Relaxed crystal structures

Sr4Fe4O11 (Cmmm), relaxed in r2SCAN+U:
{"group": "Cmmm", "cell": {"a": 10.996, "b": 7.689, "c": 5.48}, "sites": [["Sr", "2c", 0.5, 0, 0.5], ["Sr", "2d", 0, 0, 0.5], ["Sr", "4g", 0.2589, 0, 0], ["Fe", "4i", 0.5, 0.2471, 0], ["Fe", "4f", 0.25, 0.25, 0.5], ["O", "2b", 0.5, 0, 0], ["O", "4h", 0.271, 0, 0.5], ["O", "16r", 0.3805, 0.2763, 0.2372]]}

MnFeO3 (C2/m), relaxed in r2SCAN+U:
{"group": "C2/m", "cell": {"a": 13.414, "b": 2.962, "c": 5.826, "beta": 102.4}, "sites": [["Fe", "4i", 0.0893, 0, 0.7929], ["Mn", "4i", 0.1573, 0.5, 0.3227], ["O", "4i", 0.162, 0, 0.1121], ["O", "4i", 0.1679, 0, 0.5511], ["O", "4i", 0.9922, 0.5, 0.2504]]}

MnFeO3 (P21), relaxed in r2SCAN+U:
{"group": "P2_1", "cell": {"a": 5.157, "b": 9.44, "c": 8.838, "beta": 90.67}, "sites": [["Mn", "2a", 0.1543, 0, 0.026], ["Mn", "2a", 0.1857, 0.7844, 0.3341], ["Mn", "2a", 0.3228, 0.2767, 0.8432], ["Mn", "2a", 0.3264, 0.5023, 0.5225], ["Fe", "2a", 0.1784, 0.1983, 0.3613], ["Fe", "2a", 0.185, 0.0039, 0.6629], ["Fe", "2a", 0.323, 0.504, 0.1511], ["Fe", "2a", 0.3277, 0.6942, 0.8394], ["O", "2a", 0.0149, 0.1069, 0.8455], ["O", "2a", 0.0149, 0.1466, 0.1851], ["O", "2a", 0.0388, 0.6385, 0.4761], ["O", "2a", 0.1473, 0.3679, 0.6789], ["O", "2a", 0.1671, 0.3953, 0.9899], ["O", "2a", 0.1712, 0.4027, 0.3503], ["O", "2a", 0.322, 0.8798, 0.1656], ["O", "2a", 0.3491, 0.9152, 0.4967], ["O", "2a", 0.3526, 0.891, 0.827], ["O", "2a", 0.4727, 0.1308, 0.9935], ["O", "2a", 0.4799, 0.6362, 0.6581], ["O", "2a", 0.4985, 0.647, 0.3035]]}

Mn3Fe5O12 (R-3), relaxed in r2SCAN+U:
{"group": "R-3", "cell": {"a": 13.24, "c": 8.329}, "sites": [["Fe", "3a", 0, 0, 0], ["Fe", "9e", 0.5, 0, 0], ["Fe", "18f", 0.8899, 0.0681, 0.3574], ["Mn", "18f", 0.1002, 0.429, 0.6405], ["O", "18f", 0.1933, 0.3495, 0.5779], ["O", "18f", 0.7197, 0.9986, 0.2822], ["O", "18f", 0.2283, 0.726, 0.2759], ["O", "18f", 0.5163, 0.2481, 0.2079]]}

MnFe2O5 (C2/c), relaxed in r2SCAN+U:
{"group": "C2/c", "cell": {"a": 10.122, "b": 4.946, "c": 6.912, "beta": 111.57}, "sites": [["Mn", "4b", 0, 0.5, 0], ["Fe", "8f", 0.1367, -0.0062, 0.7341], ["O", "8f", 0.181, 0.649, 0.6449], ["O", "8f", 0.0816, 0.8284, 0.955], ["O", "4e", 0, 0.6809, 0.25]]}

MnFe2O5 (C2/c), relaxed in r2SCAN+U:
{"group": "C2/c", "cell": {"a": 14.614, "b": 4.854, "c": 5.305, "beta": 123.79}, "sites": [["Mn", "4c", 0.25, 0.25, 0], ["Fe", "8f", 0.9295, 0.7559, 0.9178], ["O", "8f", 0.7912, 0.064, 0.2605], ["O", "8f", 0.899, 0.6027, 0.222], ["O", "4e", 0, 0.0608, 0.25]]}

MnFe2O5 (Cmcm), relaxed in r2SCAN+U:
{"group": "Cmcm", "cell": {"a": 3.741, "b": 9.782, "c": 9.652}, "sites": [["Mn", "4c", 0, 0.184, 0.25], ["Fe", "8f", 0, 0.1391, 0.5667], ["O", "4c", 0, 0.7338, 0.25], ["O", "8f", 0, 0.0511, 0.1161], ["O", "8f", 0, 0.3067, 0.0884]]}

MnFe2O5 (Pnnm), relaxed in r2SCAN+U:
{"group": "Pnnm", "cell": {"a": 8.121, "b": 8.445, "c": 5.844}, "sites": [["Mn", "4e", 0, 0, 0.2485], ["Fe", "4g", 0.3602, 0.1205, 0.5], ["Fe", "4g", 0.2442, 0.2379, 0], ["O", "4g", 0.4294, 0.3689, 0.5], ["O", "4g", 0.4349, 0.3665, 0], ["O", "4g", 0.0938, 0.3951, 0], ["O", "8h", 0.211, 0.1085, 0.2533]]}

MnFe2O5 (Cc), relaxed in r2SCAN+U:
{"group": "Cc", "cell": {"a": 9.806, "b": 5.04, "c": 6.98, "beta": 110.83}, "sites": [["Fe", "4a", 0, 0.4966, 0], ["Mn", "4a", 0.1231, -0.0015, 0.7215], ["Fe", "4a", 0.8605, 0.0049, 0.2871], ["O", "4a", 0.1873, 0.6758, 0.6614], ["O", "4a", 0.8031, 0.3564, 0.3465], ["O", "4a", 0.0943, 0.8434, 0.9591], ["O", "4a", 0.9263, 0.1506, 0.0708], ["O", "4a", 0.0071, 0.7052, 0.2521]]}
